Relaxed structures from a DFT study of these cases:
- the Al-Al pair (Al on Ru's site) in Ru (P63/mmc); 96-site supercell
- Al on Ru's site in Ru (P63/mmc); 96-site supercell

They can include metastable forms, forms that only their symmetry keeps from distorting, and reference structures, such as a clean host or a free molecule. Many lattices were held, and may come from another functional. Learned potentials proposed many of the starting structures, and made any amorphous part.

A supercell with Al in place of Ru (1 Al and 95 Ru atoms), relaxed in r2SCAN:
96
Lattice="10.8325 0 0 -5.4162 9.3812 0 0 0 12.8055" pbc="T T T"
Al 0 1.564 1.067
Ru 2.728 1.571 1.067
Ru 5.416 1.56 1.067
Ru 8.105 1.571 1.067
Ru -1.371 3.922 1.067
Ru 1.371 3.922 1.067
Ru 4.057 3.906 1.067
Ru 6.775 3.906 1.067
Ru -2.705 6.256 1.067
Ru 0 6.25 1.067
Ru 2.705 6.256 1.067
Ru 5.416 6.26 1.067
Ru -4.059 8.579 1.067
Ru -1.358 8.601 1.067
Ru 1.358 8.601 1.067
Ru 4.059 8.579 1.067
Ru 1.356 0.781 3.224
Ru 4.062 0.783 3.203
Ru 6.77 0.783 3.203
Ru 9.477 0.781 3.224
Ru 0 3.129 3.224
Ru 2.708 3.127 3.2
Ru 5.416 3.127 3.203
Ru 8.125 3.127 3.2
Ru -1.355 5.472 3.203
Ru 1.355 5.472 3.203
Ru 4.062 5.473 3.203
Ru 6.771 5.473 3.203
Ru -2.709 7.817 3.203
Ru 0 7.818 3.201
Ru 2.709 7.817 3.203
Ru 5.416 7.818 3.2
Ru 0 1.564 5.325
Ru 2.714 1.566 5.339
Ru 5.416 1.563 5.339
Ru 8.119 1.566 5.339
Ru -1.359 3.912 5.339
Ru 1.359 3.912 5.339
Ru 4.059 3.907 5.334
Ru 6.774 3.907 5.334
Ru -2.708 6.254 5.339
Ru 0 6.254 5.333
Ru 2.708 6.254 5.339
Ru 5.416 6.258 5.334
Ru -4.061 8.594 5.339
Ru -1.354 8.599 5.333
Ru 1.354 8.599 5.333
Ru 4.061 8.594 5.339
Ru 1.354 0.782 7.47
Ru 4.064 0.782 7.47
Ru 6.768 0.782 7.47
Ru 9.479 0.782 7.47
Ru 0 3.127 7.47
Ru 2.705 3.126 7.47
Ru 5.416 3.127 7.47
Ru 8.127 3.126 7.47
Ru -1.355 5.474 7.47
Ru 1.355 5.474 7.47
Ru 4.062 5.472 7.47
Ru 6.77 5.472 7.47
Ru -2.707 7.816 7.47
Ru 0 7.818 7.47
Ru 2.707 7.816 7.47
Ru 5.416 7.821 7.47
Ru 0 1.564 9.615
Ru 2.714 1.566 9.601
Ru 5.416 1.563 9.601
Ru 8.119 1.566 9.601
Ru -1.359 3.912 9.601
Ru 1.359 3.912 9.601
Ru 4.059 3.907 9.606
Ru 6.774 3.907 9.606
Ru -2.708 6.254 9.601
Ru 0 6.254 9.607
Ru 2.708 6.254 9.601
Ru 5.416 6.258 9.606
Ru -4.061 8.594 9.601
Ru -1.354 8.599 9.607
Ru 1.354 8.599 9.607
Ru 4.061 8.594 9.601
Ru 1.356 0.781 11.716
Ru 4.062 0.783 11.737
Ru 6.77 0.783 11.737
Ru 9.477 0.781 11.716
Ru 0 3.129 11.716
Ru 2.708 3.127 11.74
Ru 5.416 3.127 11.737
Ru 8.125 3.127 11.74
Ru -1.355 5.472 11.737
Ru 1.355 5.472 11.737
Ru 4.062 5.473 11.737
Ru 6.771 5.473 11.737
Ru -2.709 7.817 11.737
Ru 0 7.818 11.739
Ru 2.709 7.817 11.737
Ru 5.416 7.818 11.74

A supercell with Al in place of Ru and Al in place of Ru (2 Al and 94 Ru atoms), relaxed in r2SCAN:
96
Lattice="10.8325 0 0 -5.4162 9.3812 0 0 0 12.8055" pbc="T T T"
Al -0.032 1.582 1.099
Ru 2.705 1.568 1.082
Ru 5.412 1.56 1.067
Ru 8.096 1.573 1.072
Ru -1.377 3.929 1.072
Ru 1.37 3.926 1.067
Ru 4.057 3.908 1.07
Ru 6.773 3.907 1.067
Ru -0.001 6.25 1.071
Ru -2.708 6.26 1.067
Ru 2.703 6.257 1.066
Ru 5.414 6.259 1.07
Ru -4.068 8.599 1.082
Ru -1.361 8.603 1.065
Ru 1.358 8.602 1.071
Ru 4.056 8.577 1.067
Ru 1.353 0.782 3.237
Ru 4.063 0.782 3.206
Ru 6.767 0.784 3.208
Ru 9.471 0.777 3.231
Ru 0 3.136 3.231
Ru 2.704 3.129 3.193
Ru 5.416 3.127 3.2
Ru 8.122 3.128 3.198
Ru -1.358 5.475 3.208
Ru 1.357 5.47 3.205
Ru 4.059 5.474 3.206
Ru 6.77 5.472 3.2
Ru -2.708 7.817 3.206
Ru -0.004 7.82 3.198
Ru 2.711 7.817 3.205
Ru 5.413 7.82 3.193
Ru 0 1.563 5.324
Ru 2.711 1.571 5.343
Ru 5.417 1.564 5.336
Ru 8.117 1.566 5.341
Ru -1.36 3.914 5.341
Ru 1.359 3.913 5.349
Ru 4.061 3.909 5.331
Ru 6.773 3.907 5.335
Ru -2.708 6.253 5.336
Ru -0.001 6.256 5.335
Ru 2.707 6.255 5.34
Ru 5.416 6.255 5.331
Ru -4.067 8.593 5.343
Ru -1.357 8.601 5.329
Ru 1.352 8.6 5.335
Ru 4.061 8.593 5.349
Ru 1.354 0.782 7.482
Ru 4.07 0.779 7.464
Ru 6.769 0.781 7.469
Ru 9.475 0.775 7.462
Ru 0.005 3.134 7.462
Ru 2.709 3.133 7.457
Ru 5.418 3.127 7.471
Ru 8.128 3.125 7.476
Ru -1.354 5.474 7.469
Ru 1.355 5.472 7.475
Ru 4.064 5.472 7.466
Ru 6.772 5.471 7.471
Ru -2.702 7.812 7.464
Ru -0.003 7.82 7.47
Ru 2.709 7.817 7.475
Ru 5.412 7.814 7.457
Ru 0.001 1.563 9.568
Ru 2.715 1.568 9.574
Ru 5.42 1.562 9.598
Ru 8.124 1.564 9.6
Ru -1.354 3.909 9.6
Ru 1.358 3.906 9.612
Ru 4.059 3.91 9.601
Ru 6.774 3.907 9.608
Ru -2.705 6.252 9.598
Ru 0 6.254 9.605
Ru 2.711 6.252 9.599
Ru 5.414 6.256 9.601
Ru -4.063 8.591 9.574
Ru -1.352 8.598 9.607
Ru 1.354 8.599 9.605
Ru 4.066 8.598 9.612
Al 1.386 0.763 11.706
Ru 4.091 0.772 11.733
Ru 6.775 0.785 11.739
Ru 9.481 0.777 11.723
Ru 0.006 3.127 11.723
Ru 2.715 3.149 11.739
Ru 5.413 3.124 11.735
Ru 8.131 3.123 11.74
Ru -1.354 5.467 11.739
Ru 1.356 5.468 11.735
Ru 4.067 5.469 11.739
Ru 6.771 5.477 11.735
Ru -2.686 7.798 11.733
Ru -0.003 7.819 11.739
Ru 2.713 7.818 11.735
Ru 5.4 7.801 11.739

A supercell with Al in place of Ru and Al in place of Ru (2 Al and 94 Ru atoms), relaxed in r2SCAN:
96
Lattice="10.8325 0 0 -5.4162 9.3812 0 0 0 12.8055" pbc="T T T"
Al 0.005 1.606 1.067
Ru 2.725 1.573 1.067
Ru 5.421 1.555 1.067
Ru 8.113 1.57 1.067
Ru -1.372 3.931 1.067
Ru 1.379 3.936 1.067
Ru 4.056 3.912 1.067
Ru 6.78 3.909 1.067
Ru 2.697 6.219 1.067
Ru 5.416 6.234 1.067
Ru -2.708 6.261 1.067
Ru 0.006 6.251 1.067
Ru -4.035 8.584 1.067
Ru -1.361 8.596 1.067
Ru 1.326 8.604 1.067
Al 4.028 8.574 1.067
Ru 1.348 0.778 3.218
Ru 4.062 0.782 3.206
Ru 6.773 0.783 3.2
Ru 9.473 0.785 3.236
Ru 0.004 3.135 3.227
Ru 2.709 3.128 3.202
Ru 5.418 3.126 3.205
Ru 8.125 3.124 3.2
Ru -1.357 5.473 3.205
Ru 1.358 5.47 3.209
Ru 4.062 5.471 3.202
Ru 6.77 5.472 3.206
Ru -2.709 7.818 3.209
Ru -0.002 7.82 3.205
Ru 2.703 7.81 3.227
Ru 5.416 7.824 3.218
Ru 0.004 1.566 5.329
Ru 2.71 1.563 5.335
Ru 5.42 1.562 5.337
Ru 8.12 1.566 5.341
Ru -1.358 3.913 5.342
Ru 1.358 3.913 5.342
Ru 4.06 3.91 5.332
Ru 6.773 3.907 5.337
Ru 2.707 6.249 5.342
Ru -2.709 6.254 5.338
Ru 0 6.254 5.333
Ru 5.418 6.253 5.335
Ru -4.058 8.597 5.339
Ru -1.354 8.601 5.338
Ru 1.349 8.601 5.342
Ru 4.063 8.595 5.329
Ru 1.35 0.778 7.47
Ru 4.063 0.783 7.47
Ru 6.769 0.781 7.47
Ru 9.481 0.78 7.47
Ru 0.002 3.128 7.47
Ru 2.707 3.125 7.47
Ru 5.416 3.127 7.47
Ru 8.125 3.129 7.47
Ru -1.356 5.475 7.47
Ru 1.356 5.471 7.47
Ru 4.063 5.474 7.47
Ru 6.769 5.471 7.47
Ru -2.705 7.816 7.47
Ru -0.003 7.818 7.47
Ru 2.708 7.816 7.47
Ru 5.418 7.823 7.47
Ru 0.004 1.566 9.611
Ru 2.71 1.563 9.604
Ru 5.42 1.562 9.603
Ru 8.12 1.566 9.599
Ru -1.358 3.913 9.598
Ru 1.358 3.913 9.597
Ru 4.06 3.91 9.607
Ru 6.773 3.907 9.603
Ru 2.707 6.249 9.597
Ru -2.709 6.254 9.602
Ru 0 6.254 9.607
Ru 5.418 6.253 9.604
Ru -4.058 8.597 9.601
Ru -1.354 8.601 9.602
Ru 1.349 8.601 9.598
Ru 4.063 8.595 9.611
Ru 1.348 0.778 11.722
Ru 4.062 0.782 11.734
Ru 6.773 0.783 11.74
Ru 9.473 0.785 11.704
Ru 0.004 3.135 11.713
Ru 2.709 3.128 11.737
Ru 5.418 3.126 11.734
Ru 8.125 3.124 11.74
Ru -1.357 5.473 11.734
Ru 1.358 5.47 11.731
Ru 4.062 5.471 11.737
Ru 6.77 5.472 11.734
Ru -2.709 7.818 11.731
Ru -0.002 7.82 11.734
Ru 2.703 7.81 11.713
Ru 5.416 7.824 11.722

A supercell with Al in place of Ru and Al in place of Ru (2 Al and 94 Ru atoms), relaxed in r2SCAN:
96
Lattice="10.8325 0 0 -5.4162 9.3812 0 0 0 12.8055" pbc="T T T"
Ru 8.094 1.567 1.041
Ru -1.372 3.934 1.041
Ru 6.776 3.906 1.046
Al -0.007 1.568 1.067
Ru 2.723 1.573 1.066
Ru 5.419 1.559 1.069
Ru 1.37 3.92 1.064
Ru 4.058 3.905 1.067
Ru -2.702 6.254 1.069
Ru -0.001 6.252 1.065
Ru 2.707 6.255 1.066
Ru 5.417 6.26 1.067
Ru -4.063 8.582 1.066
Ru -1.359 8.602 1.064
Ru 1.355 8.601 1.065
Ru 4.06 8.58 1.064
Ru 1.349 0.785 3.223
Ru 4.067 0.785 3.201
Ru 6.754 0.77 3.205
Ru 9.496 0.757 3.227
Ru 0.031 3.124 3.227
Ru 2.705 3.132 3.2
Ru 5.402 3.117 3.202
Al 8.132 3.123 3.202
Ru -1.352 5.492 3.205
Ru 1.353 5.471 3.203
Ru 4.067 5.47 3.204
Ru 6.771 5.49 3.202
Ru -2.709 7.812 3.201
Ru 0.001 7.817 3.203
Ru 2.709 7.819 3.203
Ru 5.411 7.818 3.2
Ru -0.001 1.564 5.328
Ru 2.712 1.565 5.341
Ru 5.416 1.564 5.338
Ru 1.358 3.913 5.34
Ru 4.059 3.905 5.336
Ru -2.708 6.254 5.338
Ru 0 6.256 5.337
Ru 2.708 6.254 5.338
Ru 5.418 6.259 5.336
Ru -4.062 8.596 5.341
Ru -1.355 8.6 5.335
Ru 1.352 8.598 5.337
Ru 4.06 8.594 5.34
Ru 8.119 1.564 5.358
Ru -1.357 3.913 5.358
Ru 6.771 3.908 5.358
Ru 1.35 0.784 7.468
Ru 4.067 0.783 7.469
Ru 6.765 0.778 7.472
Ru 9.483 0.778 7.474
Ru 0.005 3.125 7.474
Ru 2.705 3.126 7.472
Ru 5.411 3.125 7.474
Ru 8.128 3.125 7.458
Ru -1.353 5.479 7.472
Ru 1.355 5.474 7.468
Ru 4.063 5.472 7.467
Ru 6.769 5.477 7.474
Ru -2.706 7.813 7.469
Ru -0.001 7.818 7.474
Ru 2.708 7.816 7.468
Ru 5.416 7.821 7.472
Ru -0.003 1.565 9.616
Ru 2.713 1.565 9.6
Ru 5.419 1.565 9.602
Ru 8.119 1.566 9.6
Ru -1.359 3.912 9.6
Ru 1.359 3.913 9.602
Ru 4.057 3.908 9.605
Ru 6.774 3.906 9.606
Ru -2.708 6.251 9.602
Ru 0 6.256 9.606
Ru 2.709 6.254 9.6
Ru 5.415 6.259 9.605
Ru -4.061 8.594 9.6
Ru -1.355 8.6 9.607
Ru 1.353 8.598 9.606
Ru 4.061 8.593 9.602
Ru 1.353 0.782 11.716
Ru 4.065 0.786 11.738
Ru 6.767 0.778 11.734
Ru 9.482 0.777 11.716
Ru 0.006 3.127 11.716
Ru 2.709 3.127 11.736
Ru 5.413 3.125 11.733
Ru 8.125 3.127 11.746
Ru -1.352 5.477 11.734
Ru 1.356 5.473 11.737
Ru 4.064 5.472 11.739
Ru 6.77 5.476 11.733
Ru -2.71 7.813 11.738
Ru 0 7.818 11.736
Ru 2.708 7.815 11.737
Ru 5.417 7.817 11.736

A supercell with Al in place of Ru and Al in place of Ru (2 Al and 94 Ru atoms), relaxed in r2SCAN:
96
Lattice="10.8325 0 0 -5.4162 9.3812 0 0 0 12.8055" pbc="T T T"
Al 0 1.564 1.021
Ru 2.729 1.572 1.069
Ru 5.416 1.56 1.065
Ru 8.104 1.572 1.069
Ru -1.371 3.923 1.069
Ru 1.371 3.923 1.069
Ru 4.056 3.905 1.067
Ru 6.777 3.905 1.067
Ru -2.705 6.256 1.065
Ru 0 6.251 1.07
Ru 2.705 6.256 1.065
Ru 5.416 6.262 1.067
Ru -4.059 8.578 1.069
Ru -1.357 8.601 1.07
Ru 1.357 8.601 1.07
Ru 4.059 8.578 1.069
Ru 1.333 0.794 3.201
Ru 4.066 0.782 3.201
Ru 6.767 0.782 3.201
Ru 9.499 0.794 3.201
Ru 0 3.103 3.201
Ru 2.71 3.128 3.201
Ru 5.416 3.129 3.201
Ru 8.123 3.128 3.201
Ru -1.356 5.475 3.201
Ru 1.356 5.475 3.201
Ru 4.064 5.471 3.201
Ru 6.769 5.471 3.201
Ru -2.707 7.815 3.201
Ru 0 7.818 3.201
Ru 2.707 7.815 3.201
Ru 5.416 7.816 3.201
Ru 2.729 1.572 5.334
Ru 5.416 1.56 5.338
Ru 8.104 1.572 5.334
Ru -1.371 3.923 5.334
Ru 1.371 3.923 5.334
Ru 4.056 3.905 5.336
Ru 6.777 3.905 5.336
Ru -2.705 6.256 5.338
Ru 0 6.251 5.333
Ru 2.705 6.256 5.338
Ru 5.416 6.262 5.336
Ru -4.059 8.578 5.334
Ru -1.357 8.601 5.333
Ru 1.357 8.601 5.333
Ru 4.059 8.578 5.334
Al 0 1.564 5.382
Ru 1.362 0.777 7.502
Ru 4.063 0.783 7.471
Ru 6.769 0.783 7.471
Ru 9.471 0.777 7.502
Ru 0 3.136 7.502
Ru 2.704 3.125 7.469
Ru 5.416 3.126 7.471
Ru 8.128 3.125 7.469
Ru -1.356 5.473 7.471
Ru 1.356 5.473 7.471
Ru 4.061 5.473 7.471
Ru 6.771 5.473 7.471
Ru -2.709 7.816 7.471
Ru 0 7.818 7.47
Ru 2.709 7.816 7.471
Ru 5.416 7.822 7.469
Ru 0 1.564 9.604
Ru 2.721 1.57 9.604
Ru 5.416 1.563 9.604
Ru 8.111 1.57 9.604
Ru -1.366 3.917 9.604
Ru 1.366 3.917 9.604
Ru 4.056 3.905 9.604
Ru 6.776 3.905 9.604
Ru -2.707 6.255 9.604
Ru 0 6.255 9.604
Ru 2.707 6.255 9.604
Ru 5.416 6.261 9.604
Ru -4.061 8.585 9.604
Ru -1.353 8.599 9.604
Ru 1.353 8.599 9.604
Ru 4.061 8.585 9.604
Ru 1.362 0.777 11.706
Ru 4.063 0.783 11.737
Ru 6.769 0.783 11.737
Ru 9.471 0.777 11.706
Ru 0 3.136 11.706
Ru 2.704 3.125 11.74
Ru 5.416 3.126 11.737
Ru 8.128 3.125 11.74
Ru -1.356 5.473 11.737
Ru 1.356 5.473 11.737
Ru 4.061 5.473 11.737
Ru 6.771 5.473 11.737
Ru -2.709 7.816 11.737
Ru 0 7.818 11.738
Ru 2.709 7.816 11.737
Ru 5.416 7.822 11.74

A supercell with Al in place of Ru and Al in place of Ru (2 Al and 94 Ru atoms), relaxed in r2SCAN:
96
Lattice="10.8325 0 0 -5.4162 9.3812 0 0 0 12.8055" pbc="T T T"
Al -0.004 1.564 1.07
Ru 2.727 1.57 1.063
Ru 5.418 1.558 1.068
Ru 8.104 1.574 1.065
Ru -1.371 3.922 1.072
Ru 1.369 3.92 1.064
Ru 4.057 3.908 1.068
Ru 6.775 3.906 1.063
Ru -0.001 6.25 1.07
Ru 2.701 6.247 1.066
Ru -2.708 6.257 1.069
Ru 5.416 6.254 1.063
Ru -4.061 8.583 1.068
Ru -1.357 8.602 1.063
Ru 1.35 8.601 1.062
Ru 4.062 8.578 1.075
Ru 1.353 0.781 3.222
Ru 4.061 0.783 3.201
Ru 6.77 0.783 3.205
Ru 9.472 0.786 3.201
Ru 0.003 3.132 3.228
Ru 2.708 3.127 3.198
Ru 5.417 3.127 3.201
Ru 8.123 3.127 3.198
Ru -1.356 5.474 3.204
Ru 1.356 5.471 3.201
Ru 4.062 5.472 3.204
Ru 6.769 5.473 3.202
Ru -2.711 7.819 3.201
Ru -0.002 7.818 3.199
Ru 2.706 7.812 3.175
Ru 5.416 7.818 3.181
Ru 0.019 1.574 5.328
Ru 2.708 1.564 5.34
Ru 5.421 1.561 5.339
Ru 8.105 1.576 5.338
Ru -1.358 3.911 5.341
Ru 1.357 3.919 5.337
Ru 4.06 3.914 5.334
Ru 6.776 3.91 5.335
Ru 2.706 6.236 5.338
Ru 5.421 6.234 5.339
Ru -2.712 6.256 5.34
Ru 0.004 6.257 5.333
Ru -4.047 8.607 5.335
Ru -1.356 8.598 5.333
Ru 1.334 8.608 5.331
Al 4.06 8.603 5.333
Ru 1.353 0.78 7.469
Ru 4.065 0.782 7.471
Ru 6.771 0.782 7.469
Ru 9.482 0.783 7.493
Ru 0.005 3.128 7.471
Ru 2.706 3.128 7.47
Ru 5.417 3.128 7.472
Ru 8.126 3.125 7.47
Ru -1.353 5.475 7.47
Ru 1.357 5.474 7.473
Ru 4.063 5.472 7.47
Ru 6.77 5.472 7.473
Ru -2.707 7.819 7.471
Ru 0.002 7.819 7.472
Ru 2.707 7.816 7.492
Ru 5.42 7.825 7.502
Ru 0.003 1.564 9.62
Ru 2.712 1.566 9.596
Ru 5.421 1.561 9.6
Ru 8.115 1.569 9.604
Ru -1.358 3.912 9.599
Ru 1.359 3.912 9.603
Ru 4.059 3.91 9.604
Ru 6.775 3.906 9.608
Ru 2.707 6.248 9.605
Ru -2.708 6.253 9.6
Ru 0 6.254 9.604
Ru 5.416 6.25 9.612
Ru -4.055 8.595 9.604
Ru -1.353 8.599 9.609
Ru 1.35 8.601 9.61
Ru 4.063 8.596 9.588
Ru 1.349 0.775 11.707
Ru 4.062 0.782 11.735
Ru 6.773 0.781 11.738
Ru 9.479 0.778 11.715
Ru 0.001 3.129 11.716
Ru 2.708 3.126 11.739
Ru 5.416 3.126 11.737
Ru 8.125 3.126 11.74
Ru -1.355 5.47 11.736
Ru 1.354 5.469 11.736
Ru 4.06 5.474 11.738
Ru 6.771 5.47 11.737
Ru -2.709 7.816 11.738
Ru -0.002 7.815 11.739
Ru 2.71 7.813 11.737
Ru 5.417 7.82 11.74
